Relaxed surfaces of Sb2SnSeGa4 (I-4)

Miller indices refer to the conventional cell with roughly a = 6.1 Å, c = 12.1 Å. A slab's termination, or an adsorbate's site, needn't be the most stable one. Unless it was free, the lattice is the bulk crystal's, which may come from another functional.

A (102) slab (20 Ga, 10 Sb, 5 Se and 5 Sn atoms), relaxed in r2SCAN with the first 8 atoms held:
40
Lattice="6.1053 0 0 0 17.1171 0 0 0 22.922" pbc="T T F"
Ga 4.597 14.925 11.419
Ga 4.635 2.067 11.503
Sn 0 4.203 11.474
Ga 4.561 6.287 11.497
Sb 0 8.483 11.474
Ga 4.523 10.651 11.479
Sb 0 12.762 11.474
Se 0 17.041 11.474
Sn 0.327 8.538 6.662
Sb 0.255 0.021 6.873
Sb 0.154 12.734 7.008
Se 0.033 4.158 7.255
Ga 5.011 14.991 7.63
Ga 4.975 2.028 7.739
Ga 5.142 6.449 7.703
Ga 4.959 10.529 7.695
Ga 1.412 8.54 9.147
Ga 1.474 4.288 9.342
Sb 3.043 6.412 9.314
Ga 1.548 12.767 9.284
Sn 3.046 14.91 9.306
Ga 1.457 16.984 9.27
Sb 2.959 2.077 9.396
Se 3.021 10.609 9.377
Ga 1.496 4.175 13.634
Se 3.012 6.347 13.576
Sn 3.01 10.581 13.614
Ga 1.509 12.693 13.641
Sb 2.995 14.906 13.589
Sb 3.072 2.015 13.652
Ga 1.509 8.461 13.71
Ga 1.395 17.053 13.807
Ga 4.96 6.359 15.174
Ga 5.05 10.595 15.192
Ga 5.005 14.985 15.306
Ga 5.081 1.87 15.375
Se 0.049 12.757 15.689
Sb 0.153 4.221 15.949
Sb 0.202 8.436 16.058
Sn 0.375 16.934 16.313

A (100) slab (16 Ga, 8 Sb, 4 Se and 4 Sn atoms), relaxed in r2SCAN:
32
Lattice="6.1053 0 0 0 11.9956 0 0 0 26.5257" pbc="T T F"
Ga 5.55 10.9 7.732
Ga 1.042 0.849 8.001
Sb 2.411 6.661 8.399
Se 0.072 2.96 8.722
Sn 3.322 11.827 8.713
Sb 0.266 8.636 8.96
Ga 1.484 4.688 10.052
Ga 4.72 1.523 10.2
Ga 4.246 7.363 10.24
Ga 1.742 10.411 10.339
Sb 3.042 3.082 11.603
Sn 5.996 5.994 11.688
Sb 0.114 11.977 11.777
Se 3.112 8.982 11.896
Ga 4.543 4.532 13.233
Ga 1.407 7.513 13.225
Ga 1.646 1.515 13.301
Ga 4.615 10.53 13.292
Se 6.046 2.984 14.63
Sb 2.938 5.979 14.748
Sn 3.162 11.992 14.838
Sb 0.01 9.08 14.923
Ga 1.311 4.414 16.187
Ga 4.912 1.366 16.285
Ga 4.438 7.521 16.326
Ga 1.569 10.685 16.474
Sb 2.787 2.638 17.566
Sn 5.836 5.829 17.813
Se 2.981 8.958 17.804
Sb 0.641 0.664 18.127
Ga 2.011 6.847 18.525
Ga 3.608 4.903 18.794

A (102) slab (20 Ga, 10 Sb, 5 Se and 5 Sn atoms), relaxed in r2SCAN with the first 16 atoms held:
40
Lattice="6.1053 0 0 0 17.1171 0 0 0 24.9702" pbc="T T F"
Ga 1.544 16.951 11.334
Se 3.053 1.95 11.39
Ga 1.582 4.093 11.419
Sn 3.053 6.229 11.39
Ga 1.509 8.312 11.412
Sb 3.053 10.508 11.39
Ga 1.47 12.677 11.394
Sb 3.053 14.787 11.39
Ga 4.523 1.94 13.533
Sb 0 4.051 13.529
Ga 4.597 6.214 13.473
Se 0 8.33 13.529
Sn 0 12.61 13.529
Sb 0 16.889 13.529
Ga 4.635 10.474 13.558
Ga 4.561 14.693 13.552
Sn 0.453 16.959 8.816
Sb 0.261 8.416 8.942
Ga 3.261 8.296 9.019
Sb 0.245 3.994 9.078
Se 0.102 12.656 9.243
Ga 5.09 10.561 9.747
Ga 5.025 1.797 9.784
Ga 5.108 6.177 9.773
Ga 5.158 14.937 9.791
Sb 2.972 10.362 15.641
Se 3.027 14.731 15.606
Sn 3.093 1.894 15.694
Ga 1.508 12.562 15.674
Ga 1.614 4.044 15.793
Sb 3.179 6.355 15.755
Ga 1.248 8.253 15.807
Ga 1.544 16.894 15.767
Ga 5.214 1.837 17.225
Ga 4.997 14.62 17.207
Ga 5.075 10.057 17.302
Sn 5.415 7.396 17.639
Se 0.193 3.885 17.746
Sb 0.119 12.422 17.961
Sb 0.231 16.696 18.083

A (110) slab (12 Ga, 6 Sb, 3 Se and 3 Sn atoms), relaxed in r2SCAN with the first 8 atoms held:
24
Lattice="7.3899 0 0 -2.3459 7.0077 0 0 0 25.1519" pbc="T T F"
Se 3.695 0 11.484
Ga 3.69 2.599 11.457
Sb -1.173 3.504 11.484
Ga -1.117 6.188 11.511
Sn 0 0 13.643
Sb 2.522 3.504 13.643
Ga 2.601 6.14 13.591
Ga 0.047 2.592 13.695
Sb 1.607 6.854 6.931
Se -1.137 3.475 7.196
Ga 3.99 2.431 7.619
Ga -0.782 5.912 7.631
Sb 7.332 0.033 9.306
Ga 0.041 2.659 9.288
Sn 2.456 3.553 9.346
Ga 2.49 6.143 9.375
Sb 3.662 0.027 15.699
Se 6.217 3.5 15.731
Ga -1.197 6.108 15.835
Ga 3.666 2.735 15.984
Ga 0.53 2.373 17.349
Ga 2.881 5.803 17.44
Sb -2.229 6.891 18.143
Sn 2.753 3.375 18.434

A (121) slab (16 Ga, 8 Sb, 4 Se and 4 Sn atoms), relaxed in r2SCAN with the first 12 atoms held:
32
Lattice="7.3899 0 0 0.1761 11.3635 0 0 0 24.658" pbc="T T F"
Ga 3.816 9.691 10.526
Se 1.349 8.942 10.862
Ga 2.443 2.462 11.246
Sn 7.39 1.64 11.528
Ga 1.354 6.548 11.875
Sb 6.217 5.701 12.193
Ga 7.519 10.586 12.465
Sb 5.044 9.763 12.859
Ga 6.162 3.209 13.188
Se 3.695 2.46 13.525
Ga 4.965 7.344 13.909
Sn 2.522 6.521 14.19
Sb 7.313 11.325 7.167
Ga 1.677 1.373 8.061
Se 6.043 4.014 8.232
Sn 4.707 8.147 8.453
Ga 1.021 3.713 8.55
Ga 7.017 9.343 8.921
Ga 6.2 1.612 9.117
Sb 3.7 0.836 9.645
Ga 5.13 5.861 9.747
Sb 2.612 4.951 10.203
Ga 3.851 0.132 14.764
Sb 1.263 10.623 14.915
Ga 2.697 4.093 15.152
Ga 0.871 8.06 15.413
Sb 0.216 3.178 15.464
Ga 6.685 0.807 16.195
Se 6.073 7.278 16.203
Ga 5.896 4.805 16.495
Sn 4.341 0.74 17.4
Sb 3.8 3.665 17.515

A (211) slab (16 Ga, 8 Sb, 4 Se and 4 Sn atoms), relaxed in r2SCAN with the first 12 atoms held:
32
Lattice="7.3899 0 0 -0.1761 11.3635 0 0 0 24.5501" pbc="T T F"
Sb 6.041 5.662 10.468
Ga 3.514 6.489 10.837
Sb 4.868 1.601 11.133
Ga 2.393 2.464 11.432
Se 3.519 8.903 11.799
Ga 1.052 9.672 12.085
Sn 2.346 4.842 12.465
Ga 7.293 5.625 12.842
Sb 1.173 0.781 13.13
Ga 6.036 1.607 13.499
Sb 7.214 8.083 13.796
Ga 4.739 8.946 14.094
Sn 4.776 2.422 6.926
Sb 3.686 11.047 7.602
Ga 2.93 3.908 8.123
Sb 2.691 6.574 8.251
Ga 1.593 0.132 8.711
Se 1.071 2.51 9.239
Ga 0.376 7.218 9.19
Ga 5.852 3.21 9.283
Sn 7.178 9.71 9.741
Ga 4.686 10.552 10.059
Se 6.067 4.034 14.46
Ga 3.368 4.95 14.874
Sn 4.574 11.321 15.09
Ga 2.45 1.046 15.486
Ga 1.513 8.577 15.715
Sb 3.796 7.358 16.029
Ga 0.166 2.964 16.187
Ga 6.723 0.627 16.542
Sb 2.613 3.356 16.859
Se 1.17 10.653 17.001

A (110) slab (24 Ga, 12 Sb, 6 Se and 6 Sn atoms), relaxed in r2SCAN:
48
Lattice="8.6342 0 0 0 11.9956 0 0 0 27.3353" pbc="T T F"
Sn 8.613 11.764 6.675
Sb 4.343 11.827 6.932
Ga 6.539 1.001 7.604
Ga 2.103 0.905 7.704
Sb 2.171 8.889 9.14
Ga 8.628 10.515 9.106
Se 6.473 9.086 9.278
Ga 4.337 10.485 9.267
Sb 6.502 2.985 9.38
Se 2.165 3.05 9.443
Ga 4.275 4.314 9.912
Ga 0.068 4.416 9.882
Ga 6.503 7.759 11.321
Sn 4.32 0.023 11.408
Sb 8.626 0.029 11.378
Ga 2.108 7.808 11.493
Ga 2.178 1.466 11.596
Sb 4.298 6.292 11.57
Sn 8.631 6.306 11.64
Ga 6.451 1.503 11.675
Se 6.479 3.155 13.642
Ga 0.037 10.651 13.645
Ga 4.268 10.654 13.634
Sb 2.164 3.113 13.675
Ga 4.366 4.656 13.701
Ga 8.597 4.653 13.69
Sb 6.47 9.111 13.66
Se 2.155 9.153 13.693
Sn 0.003 0.309 15.695
Ga 2.184 7.501 15.66
Ga 6.457 7.464 15.74
Sb 4.336 0.294 15.766
Ga 6.526 1.811 15.842
Sn 4.314 6.021 15.927
Ga 2.131 1.762 16.014
Sb 0.008 6.027 15.957
Ga 4.36 10.312 17.423
Ga 8.566 10.413 17.454
Se 6.469 9.048 17.892
Sb 2.132 8.983 17.955
Se 2.162 3.088 18.058
Ga 4.298 4.487 18.069
Sb 6.463 2.891 18.195
Ga 0.006 4.518 18.23
Ga 6.531 6.903 19.631
Ga 2.095 6.998 19.731
Sb 4.291 5.829 20.403
Sn 0.021 5.766 20.66
